Relaxed structures from a DFT study of Ga on Si's site at the 30° Shockley partial in Si (Fd-3m)

They can include metastable forms and reference structures, such as a clean host or a free molecule. Learned potentials proposed many of the starting structures, and made any amorphous part.

The defect in the dipole's cell (GaSi575, net moment 0.2 μB), relaxed in r2SCAN:
576
Lattice="20.5541 -18.8822 0.9265 19.5229 18.8822 -0.7957 0 0 15.3992" pbc="T T T"
Si 11.99 9.032 -0.321
Si 27.567 9.826 -0.266
Si 16.499 5.889 -0.152
Si 25.385 6.67 -0.177
Si 25.362 9.02 -0.186
Si 14.229 9.817 -0.205
Si 14.25 12.187 -0.185
Si 16.551 3.532 -0.085
Si 23.23 3.53 -0.073
Si 23.174 5.883 -0.127
Si 18.725 6.668 -0.125
Si 18.705 9.025 -0.14
Si 20.929 9.806 -0.136
Si 20.936 12.164 -0.108
Si 23.156 12.949 -0.134
Si 16.493 12.957 -0.12
Si 23.191 15.306 -0.067
Si 21.021 2.741 -0.048
Si 16.548 15.319 -0.043
Si 18.792 16.105 -0.02
Si 12.379 -0.41 0.14
Si 18.917 -0.397 0.081
Si 14.552 0.389 0.067
Si 21.122 0.387 0.06
Si 25.759 -2.748 0.249
Si 12.422 -2.777 0.265
Si 28.084 -6.673 0.398
Si 10.287 -6.033 0.434
Si 10.283 -3.724 0.435
Si 30.3 -3.449 0.415
Si 30.303 -5.83 0.492
Si 8.047 -6.724 0.553
Si 5.874 -2.772 0.669
Ga 32.584 -2.719 0.815
Si 5.948 -0.392 0.847
Si 3.783 0.411 0.94
Si 39.545 -0.408 1.067
Si 37.353 0.395 1.123
Si 4.062 2.765 1.163
Si 6.33 3.531 1.242
Si 32.827 -0.361 1.324
Si 6.376 5.895 1.318
Si 33.118 3.606 1.439
Si 33.135 5.946 1.484
Si 8.626 6.648 1.518
Si 28.702 6.719 1.61
Si 28.688 9.057 1.631
Si 10.874 9.85 1.574
Si 9.184 -0.623 1.716
Si 10.949 2.694 1.68
Si 30.903 2.886 1.66
Si 13.135 5.881 1.679
Si 26.507 5.896 1.737
Si 15.354 9.033 1.733
Si 24.254 9.799 1.748
Si 13.173 3.517 1.762
Si 26.553 3.542 1.787
Si 19.843 5.882 1.809
Si 15.366 6.67 1.757
Si 22.061 6.664 1.799
Si 22.037 9.017 1.785
Si 17.587 9.812 1.78
Si 24.252 12.149 1.773
Si 17.602 12.173 1.808
Si 19.832 12.954 1.826
Si 28.844 -0.382 1.943
Si 24.483 0.39 1.936
Si 17.681 2.745 1.862
Si 24.354 2.744 1.85
Si 19.899 3.526 1.867
Si 19.884 15.312 1.899
Si 22.109 16.107 1.88
Si 15.598 -0.398 2.041
Si 22.277 -0.399 1.975
Si 11.245 0.368 2.037
Si 17.804 0.391 2.003
Si 17.961 -16.116 2.101
Si 20.186 -15.319 2.079
Si 20.179 -3.534 2.112
Si 15.726 -2.753 2.127
Si 22.397 -2.753 2.116
Si 20.239 -12.96 2.152
Si 15.822 -12.155 2.207
Si 22.469 -12.178 2.167
Si 15.822 -9.805 2.23
Si 22.487 -9.817 2.197
Si 18.038 -9.024 2.192
Si 24.719 -9.04 2.243
Si 18.017 -6.67 2.179
Si 24.71 -6.677 2.221
Si 13.571 -5.904 2.242
Si 20.235 -5.889 2.169
Si 13.527 -3.55 2.191
Si 26.897 -3.523 2.222
Si 11.388 -9.063 2.348
Si 26.94 -5.889 2.295
Si 9.168 -2.882 2.326
Si 29.119 -2.716 2.279
Si 30.896 0.631 2.271
Si 29.201 -9.851 2.399
Si 11.375 -6.725 2.37
Si 31.45 -6.648 2.449
Si 6.941 -5.955 2.498
Si 6.959 -3.616 2.544
Si 33.702 -5.894 2.666
Si 7.253 0.366 2.696
Si 33.76 -3.535 2.755
Si 36.011 -2.78 2.83
Si 2.712 -0.406 2.857
Si 0.521 0.4 2.911
Si 36.284 -0.42 3.045
Si 34.125 0.408 3.142
Si 7.475 2.706 3.15
Si 34.206 2.78 3.325
Si 32.029 6.719 3.427
Si 9.746 3.432 3.536
Si 9.752 5.824 3.476
Si 11.99 9.033 3.528
Si 29.793 3.726 3.551
Si 29.787 6.033 3.55
Si 11.986 6.651 3.577
Si 27.582 9.812 3.584
Si 14.317 2.738 3.728
Si 27.657 2.768 3.714
Si 16.494 5.885 3.698
Si 23.184 5.882 3.721
Si 18.721 6.666 3.725
Si 25.396 6.674 3.67
Si 18.704 9.025 3.707
Si 25.369 9.024 3.663
Si 14.231 9.809 3.652
Si 20.929 9.807 3.713
Si 14.25 12.177 3.671
Si 20.942 12.166 3.739
Si 16.491 12.956 3.737
Si 23.165 12.951 3.714
Si 27.702 0.4 3.834
Si 21.03 2.743 3.8
Si 16.544 3.526 3.766
Si 23.239 3.528 3.774
Si 16.559 15.318 3.822
Si 23.212 15.309 3.777
Si 18.794 16.106 3.842
Si 18.959 -0.394 3.918
Si 25.528 -0.398 3.91
Si 14.439 0.387 3.948
Si 21.164 0.389 3.897
Si 21.273 -16.114 3.998
Si 16.886 -15.304 4.048
Si 23.515 -15.32 4.02
Si 19.058 -2.749 4.026
Si 12.225 -0.427 4.047
Si 23.576 -12.96 4.096
Si 16.921 -12.95 4.115
Si 19.139 -12.167 4.086
Si 19.147 -9.81 4.115
Si 21.37 -9.031 4.118
Si 21.352 -6.674 4.103
Si 16.904 -5.89 4.105
Si 23.577 -5.897 4.13
Si 16.85 -3.537 4.052
Si 23.521 -3.54 4.067
Si 12.415 -2.773 4.122
Si 25.738 -2.747 4.105
Si 25.818 -12.186 4.16
Si 12.509 -9.831 4.245
Si 25.845 -9.819 4.181
Si 14.713 -9.026 4.165
Si 14.693 -6.676 4.155
Si 28.095 -6.658 4.246
Si 28.085 -9.038 4.297
Si 10.244 -5.913 4.291
Si 30.334 -5.837 4.341
Si 10.224 -3.552 4.298
Si 30.351 -3.448 4.27
Si 8.045 -6.724 4.405
Si 5.915 -2.791 4.511
Si 6.127 -0.429 4.634
Si 32.642 -2.738 4.66
Si 3.919 0.393 4.743
Si 30.936 0.617 4.725
Si 32.988 -0.403 5.032
Si 39.49 -0.406 4.958
Si 37.296 0.399 5.025
Si 4.081 2.757 5.002
Si 6.344 3.521 5.075
Si 6.385 5.889 5.159
Si 33.134 3.623 5.263
Si 33.14 5.958 5.332
Si 30.934 2.869 5.38
Si 8.631 6.647 5.363
Si 10.874 9.844 5.427
Si 10.921 2.68 5.545
Si 13.125 5.87 5.532
Si 28.697 6.727 5.512
Si 28.687 9.063 5.507
Si 13.157 3.502 5.616
Si 26.546 3.547 5.638
Si 26.501 5.9 5.595
Si 15.361 6.657 5.609
Si 22.063 6.663 5.644
Si 15.355 9.02 5.584
Si 22.037 9.016 5.633
Si 17.588 9.804 5.63
Si 24.253 9.797 5.598
Si 24.248 12.146 5.627
Si 28.987 -0.358 5.69
Si 17.686 2.745 5.707
Si 24.348 2.746 5.709
Si 19.902 3.528 5.713
Si 19.846 5.883 5.655
Si 17.608 12.165 5.656
Si 19.838 12.951 5.673
Si 19.898 15.309 5.746
Si 22.123 16.108 5.723
Si 15.633 -0.399 5.846
Si 17.83 0.393 5.823
Si 24.448 0.392 5.831
Si 20.181 -15.316 5.937
Si 22.25 -0.4 5.854
Si 17.955 -16.113 5.96
Si 20.237 -12.957 6.005
Si 22.466 -12.171 6.021
Si 22.488 -9.811 6.047
Si 18.039 -9.022 6.044
Si 18.015 -6.669 6.033
Si 20.232 -5.889 6.022
Si 13.533 -3.553 6.04
Si 20.174 -3.534 5.966
Si 15.73 -2.753 5.969
Si 22.39 -2.754 5.972
Si 11.087 0.348 5.987
Si 15.827 -12.15 6.053
Si 15.824 -9.801 6.081
Si 24.722 -9.033 6.094
Si 24.717 -6.669 6.069
Si 13.575 -5.906 6.085
Si 26.952 -5.878 6.142
Si 26.92 -3.51 6.058
Si 29.159 -2.692 6.121
Si 29.202 -9.852 6.248
Si 11.388 -9.065 6.175
Si 11.378 -6.728 6.171
Si 31.444 -6.654 6.31
Si 9.142 -2.872 6.303
Si 6.934 -5.958 6.353
Si 6.941 -3.621 6.422
Si 33.691 -5.897 6.515
Si 33.728 -3.526 6.608
Si 7.086 0.395 6.649
Si 35.992 -2.765 6.675
Si 2.774 -0.405 6.655
Si 0.581 0.401 6.723
Si 36.151 -0.4 6.937
Si 9.137 -0.62 6.96
Si 33.941 0.42 7.049
Si 7.446 2.725 7.02
Si 34.158 2.783 7.173
Si 9.745 5.83 7.33
Si 32.03 6.721 7.277
Si 9.731 3.442 7.392
Si 29.854 3.547 7.384
Si 29.831 5.908 7.391
Si 11.983 6.649 7.428
Si 11.991 9.029 7.378
Si 27.567 9.828 7.436
Si 16.501 5.884 7.546
Si 25.384 6.671 7.523
Si 25.362 9.021 7.514
Si 14.232 9.808 7.495
Si 14.255 12.177 7.515
Si 27.853 0.418 7.631
Si 14.331 2.737 7.574
Si 27.663 2.765 7.556
Si 16.552 3.528 7.614
Si 23.229 3.531 7.626
Si 23.174 5.884 7.573
Si 18.726 6.666 7.574
Si 18.707 9.023 7.559
Si 20.931 9.804 7.563
Si 20.938 12.162 7.592
Si 23.157 12.948 7.565
Si 16.497 12.952 7.58
Si 23.196 15.305 7.632
Si 25.639 -0.395 7.729
Si 21.021 2.742 7.652
Si 16.557 15.314 7.659
Si 18.799 16.106 7.681
Si 21.288 -16.113 7.842
Si 12.379 -0.41 7.84
Si 18.916 -0.396 7.78
Si 14.551 0.389 7.767
Si 21.121 0.387 7.759
Si 16.86 -15.316 7.902
Si 23.528 -15.322 7.861
Si 23.582 -12.962 7.939
Si 19.131 -12.172 7.938
Si 16.839 -3.535 7.904
Si 23.535 -3.534 7.91
Si 19.047 -2.75 7.878
Si 25.762 -2.746 7.947
Si 16.909 -12.957 7.966
Si 25.824 -12.192 8.005
Si 19.146 -9.814 7.965
Si 25.846 -9.823 8.029
Si 14.707 -9.03 8.016
Si 21.371 -9.031 7.969
Si 14.682 -6.68 8.008
Si 21.357 -6.673 7.952
Si 16.893 -5.889 7.957
Si 23.584 -5.893 7.978
Si 12.421 -2.777 7.965
Si 12.493 -9.815 8.097
Si 28.085 -9.04 8.146
Si 28.089 -6.659 8.098
Si 10.287 -6.032 8.134
Si 10.282 -3.724 8.134
Si 30.327 -3.443 8.136
Si 30.325 -5.835 8.199
Si 8.046 -6.723 8.254
Si 5.878 -2.772 8.368
Si 32.599 -2.719 8.527
Si 5.947 -0.391 8.546
Si 3.782 0.411 8.64
Si 39.547 -0.407 8.768
Si 37.356 0.397 8.825
Si 4.062 2.765 8.863
Si 6.33 3.531 8.941
Si 32.822 -0.38 8.99
Si 6.377 5.895 9.018
Si 33.116 3.607 9.139
Si 33.133 5.947 9.184
Si 8.626 6.648 9.217
Si 28.702 6.719 9.312
Si 28.688 9.057 9.332
Si 10.875 9.84 9.276
Si 9.183 -0.623 9.415
Si 10.949 2.694 9.38
Si 30.908 2.87 9.356
Si 13.135 5.879 9.378
Si 26.506 5.896 9.437
Si 15.358 9.023 9.43
Si 24.254 9.799 9.449
Si 13.173 3.516 9.461
Si 26.552 3.543 9.487
Si 19.843 5.881 9.509
Si 15.368 6.662 9.454
Si 22.061 6.664 9.499
Si 22.038 9.017 9.486
Si 17.589 9.807 9.479
Si 24.252 12.149 9.473
Si 17.605 12.168 9.509
Si 19.835 12.952 9.524
Si 28.831 -0.381 9.641
Si 24.481 0.391 9.636
Si 17.681 2.744 9.562
Si 24.353 2.745 9.55
Si 19.899 3.526 9.567
Si 19.893 15.31 9.596
Si 22.115 16.107 9.578
Si 15.597 -0.398 9.741
Si 22.275 -0.399 9.674
Si 11.244 0.368 9.736
Si 17.804 0.391 9.703
Si 17.962 -16.115 9.8
Si 20.187 -15.318 9.779
Si 20.177 -3.534 9.809
Si 15.725 -2.752 9.828
Si 22.393 -2.753 9.812
Si 20.24 -12.96 9.852
Si 15.821 -12.157 9.906
Si 22.469 -12.177 9.867
Si 15.822 -9.807 9.93
Si 22.487 -9.817 9.896
Si 18.038 -9.025 9.892
Si 24.72 -9.04 9.943
Si 18.016 -6.671 9.878
Si 24.71 -6.677 9.92
Si 13.57 -5.903 9.942
Si 20.234 -5.89 9.868
Si 13.526 -3.55 9.892
Si 26.903 -3.527 9.914
Si 11.387 -9.062 10.049
Si 26.942 -5.89 9.997
Si 9.168 -2.882 10.027
Si 29.129 -2.708 9.998
Si 30.892 0.61 9.97
Si 29.201 -9.851 10.1
Si 11.374 -6.724 10.07
Si 31.449 -6.659 10.159
Si 6.94 -5.954 10.198
Si 6.959 -3.616 10.245
Si 33.699 -5.908 10.358
Si 33.739 -3.54 10.431
Si 7.252 0.366 10.395
Si 36.01 -2.777 10.517
Si 2.712 -0.406 10.557
Si 0.521 0.4 10.613
Si 36.285 -0.421 10.743
Si 34.118 0.376 10.848
Si 7.475 2.706 10.85
Si 34.198 2.759 11.016
Si 32.028 6.717 11.127
Si 9.746 3.432 11.236
Si 29.795 3.712 11.249
Si 9.752 5.823 11.176
Si 29.789 6.022 11.247
Si 11.991 9.028 11.23
Si 11.987 6.647 11.276
Si 14.233 9.803 11.341
Si 27.582 9.812 11.284
Si 14.317 2.737 11.428
Si 27.655 2.766 11.414
Si 16.494 5.884 11.399
Si 23.184 5.882 11.421
Si 18.721 6.665 11.425
Si 25.395 6.674 11.37
Si 18.704 9.023 11.409
Si 25.368 9.024 11.363
Si 20.929 9.807 11.413
Si 14.253 12.167 11.366
Si 20.942 12.165 11.44
Si 16.492 12.952 11.434
Si 23.164 12.951 11.413
Si 27.699 0.399 11.539
Si 21.029 2.742 11.5
Si 16.544 3.525 11.467
Si 23.238 3.528 11.474
Si 16.56 15.315 11.514
Si 23.212 15.309 11.478
Si 18.794 16.104 11.53
Si 18.959 -0.395 11.618
Si 25.525 -0.4 11.609
Si 14.439 0.386 11.649
Si 21.164 0.389 11.598
Si 21.274 -16.114 11.698
Si 16.88 -15.316 11.748
Si 23.515 -15.32 11.72
Si 19.058 -2.75 11.726
Si 12.225 -0.427 11.746
Si 16.916 -12.959 11.814
Si 23.575 -12.961 11.795
Si 19.135 -12.172 11.785
Si 19.145 -9.814 11.814
Si 21.368 -9.034 11.817
Si 21.35 -6.676 11.802
Si 16.904 -5.891 11.804
Si 23.576 -5.899 11.829
Si 16.85 -3.537 11.751
Si 23.518 -3.542 11.758
Si 12.414 -2.773 11.822
Si 25.734 -2.749 11.796
Si 25.818 -12.187 11.86
Si 12.508 -9.833 11.945
Si 25.844 -9.82 11.882
Si 14.713 -9.028 11.864
Si 14.693 -6.678 11.855
Si 28.092 -6.66 11.949
Si 28.084 -9.04 11.998
Si 10.243 -5.913 11.992
Si 30.331 -5.842 12.047
Si 10.223 -3.552 11.999
Si 30.343 -3.453 11.988
Si 8.044 -6.723 12.105
Si 5.915 -2.791 12.211
Si 6.127 -0.429 12.334
Si 32.638 -2.748 12.354
Si 3.919 0.393 12.443
Si 30.936 0.598 12.428
Si 39.486 -0.409 12.656
Si 37.291 0.393 12.731
Si 4.081 2.756 12.702
Si 32.987 -0.418 12.751
Si 6.344 3.52 12.775
Si 6.385 5.888 12.859
Si 33.133 3.609 12.96
Si 33.139 5.948 13.028
Si 30.934 2.854 13.08
Si 8.63 6.646 13.062
Si 10.874 9.845 13.126
Si 10.921 2.68 13.245
Si 13.125 5.869 13.233
Si 28.698 6.723 13.208
Si 28.688 9.059 13.204
Si 13.158 3.501 13.316
Si 26.546 3.545 13.339
Si 26.502 5.898 13.294
Si 15.36 6.661 13.308
Si 22.063 6.663 13.345
Si 15.352 9.025 13.283
Si 22.036 9.017 13.334
Si 17.586 9.805 13.33
Si 24.252 9.797 13.298
Si 24.247 12.146 13.327
Si 28.981 -0.372 13.39
Si 17.686 2.745 13.408
Si 24.348 2.745 13.409
Si 19.902 3.527 13.413
Si 19.845 5.882 13.356
Si 17.606 12.166 13.357
Si 19.836 12.951 13.372
Si 19.891 15.31 13.442
Si 22.118 16.107 13.422
Si 15.633 -0.399 13.546
Si 17.83 0.392 13.524
Si 24.448 0.39 13.532
Si 20.179 -15.318 13.636
Si 22.251 -0.401 13.554
Si 17.952 -16.119 13.66
Si 20.235 -12.96 13.704
Si 22.464 -12.174 13.72
Si 22.486 -9.814 13.746
Si 18.038 -9.025 13.743
Si 18.015 -6.671 13.732
Si 20.232 -5.891 13.721
Si 13.534 -3.554 13.74
Si 20.177 -3.535 13.664
Si 26.9 -3.516 13.748
Si 15.732 -2.754 13.669
Si 22.393 -2.755 13.669
Si 11.088 0.348 13.687
Si 15.825 -12.156 13.752
Si 15.823 -9.806 13.78
Si 24.719 -9.036 13.794
Si 24.714 -6.673 13.768
Si 13.576 -5.907 13.784
Si 26.946 -5.884 13.844
Si 29.128 -2.708 13.83
Si 29.202 -9.854 13.949
Si 11.388 -9.067 13.874
Si 11.378 -6.729 13.871
Si 31.445 -6.655 14.016
Si 9.141 -2.872 14.004
Si 6.934 -5.958 14.052
Si 6.94 -3.621 14.123
Si 33.697 -5.901 14.197
Si 33.741 -3.547 14.283
Si 7.087 0.395 14.349
Si 35.989 -2.776 14.357
Si 2.773 -0.405 14.355
Si 0.579 0.398 14.422
Si 36.141 -0.409 14.639
Si 9.138 -0.62 14.659
Si 7.446 2.724 14.72
Si 33.933 0.42 14.774
Si 34.163 2.781 14.871
Si 9.745 5.83 15.03
Si 32.031 6.716 14.975
Si 9.731 3.442 15.092
Si 29.853 3.546 15.083
Si 29.832 5.906 15.088
Si 11.983 6.652 15.128
Si 27.858 0.416 15.335
Si 14.331 2.737 15.274
Si 27.664 2.761 15.256
Si 25.643 -0.397 15.429
Si 21.286 -16.116 15.541
Si 16.86 -15.315 15.601
Si 23.525 -15.325 15.56
Si 23.579 -12.966 15.639
Si 19.131 -12.171 15.637
Si 16.841 -3.535 15.603
Si 23.533 -3.534 15.611
Si 19.05 -2.751 15.577
Si 16.91 -12.956 15.666
Si 25.82 -12.197 15.704
Si 19.147 -9.813 15.664
Si 25.841 -9.83 15.729
Si 14.707 -9.032 15.715
Si 21.371 -9.031 15.668
Si 14.683 -6.681 15.707
Si 21.357 -6.673 15.651
Si 16.894 -5.89 15.656
Si 23.583 -5.893 15.679
Si 12.494 -9.819 15.795
Si 28.076 -9.049 15.846
